Relaxed crystal structures

CuAu7 (I4/mmm), relaxed in r2SCAN:
{"group": "I4/mmm", "cell": {"a": 4.048, "c": 16.467}, "sites": [["Cu", "2a", 0, 0, 0], ["Au", "2b", 0, 0, 0.5], ["Au", "4e", 0, 0, 0.2512], ["Au", "8g", 0, 0.5, 0.1199]]}

Au7Zn (I4/mmm), relaxed in r2SCAN:
{"group": "I4/mmm", "cell": {"a": 4.067, "c": 16.545}, "sites": [["Zn", "2a", 0, 0, 0], ["Au", "2b", 0, 0, 0.5], ["Au", "4e", 0, 0, 0.2533], ["Au", "8g", 0, 0.5, 0.1206]]}

Au7Cd (I4/mmm), relaxed in r2SCAN:
{"group": "I4/mmm", "cell": {"a": 4.155, "c": 16.46}, "sites": [["Cd", "2a", 0, 0, 0], ["Au", "2b", 0, 0, 0.5], ["Au", "4e", 0, 0, 0.2512], ["Au", "8g", 0, 0.5, 0.1254]]}

Pd4Hg3Cd (I4/mmm), relaxed in r2SCAN:
{"group": "I4/mmm", "cell": {"a": 4.295, "c": 15.04}, "sites": [["Cd", "2a", 0, 0, 0], ["Hg", "2b", 0, 0, 0.5], ["Hg", "4e", 0, 0, 0.2498], ["Pd", "8g", 0, 0.5, 0.1238]]}

LiAu7 (I4/mmm), relaxed in r2SCAN:
{"group": "I4/mmm", "cell": {"a": 4.014, "c": 16.87}, "sites": [["Li", "2a", 0, 0, 0], ["Au", "2b", 0, 0, 0.5], ["Au", "4e", 0, 0, 0.2529], ["Au", "8g", 0, 0.5, 0.1202]]}

Au7Hg (I4/mmm), relaxed in r2SCAN:
{"group": "I4/mmm", "cell": {"a": 4.143, "c": 16.747}, "sites": [["Hg", "2a", 0, 0, 0], ["Au", "2b", 0, 0, 0.5], ["Au", "4e", 0, 0, 0.2514], ["Au", "8g", 0, 0.5, 0.1272]]}

PdAu7 (I4/mmm), relaxed in r2SCAN:
{"group": "I4/mmm", "cell": {"a": 4.126, "c": 16.141}, "sites": [["Pd", "2a", 0, 0, 0], ["Au", "2b", 0, 0, 0.5], ["Au", "4e", 0, 0, 0.2498], ["Au", "8g", 0, 0.5, 0.1228]]}

PdAu6Cd (I4/mmm), relaxed in r2SCAN:
{"group": "I4/mmm", "cell": {"a": 4.07, "c": 16.799}, "sites": [["Cd", "2a", 0, 0, 0], ["Pd", "2b", 0, 0, 0.5], ["Au", "4e", 0, 0, 0.2526], ["Au", "8g", 0, 0.5, 0.1233]]}

PdAu6In (I4/mmm), relaxed in r2SCAN:
{"group": "I4/mmm", "cell": {"a": 4.06, "c": 16.997}, "sites": [["In", "2a", 0, 0, 0], ["Pd", "2b", 0, 0, 0.5], ["Au", "4e", 0, 0, 0.2535], ["Au", "8g", 0, 0.5, 0.1237]]}

PdAu6Tl (I4/mmm), relaxed in r2SCAN:
{"group": "I4/mmm", "cell": {"a": 4.04, "c": 17.602}, "sites": [["Tl", "2a", 0, 0, 0], ["Pd", "2b", 0, 0, 0.5], ["Au", "4e", 0, 0, 0.2539], ["Au", "8g", 0, 0.5, 0.1276]]}

Au7Hg (I4/mmm), relaxed in revTPSS:
{"group": "I4/mmm", "cell": {"a": 4.113, "c": 16.431}, "sites": [["Hg", "2a", 0, 0, 0], ["Au", "2b", 0, 0, 0.5], ["Au", "4e", 0, 0, 0.251], ["Au", "8g", 0, 0.5, 0.1269]]}

Au7Hg (R-3m), relaxed in r2SCAN:
{"group": "R-3m", "cell": {"a": 2.954, "c": 57.496}, "sites": [["Hg", "3a", 0, 0, 0], ["Au", "3b", 0, 0, 0.5], ["Au", "6c", 0, 0, 0.126], ["Au", "6c", 0, 0, 0.248], ["Au", "6c", 0, 0, 0.3777]]}

AuHg (R-3m), relaxed in r2SCAN:
{"group": "R-3m", "cell": {"a": 3.109, "c": 14.161}, "sites": [["Hg", "3a", 0, 0, 0], ["Au", "3b", 0, 0, 0.5]]}

Au7Hg (P-6m2), relaxed in r2SCAN:
{"group": "P-6m2", "cell": {"a": 5.834, "c": 4.871}, "sites": [["Hg", "1a", 0, 0, 0], ["Au", "3j", 0.5002, 0.4998, 0], ["Au", "1f", "2/3", "1/3", 0.5], ["Au", "3k", 0.1682, 0.8318, 0.5]]}
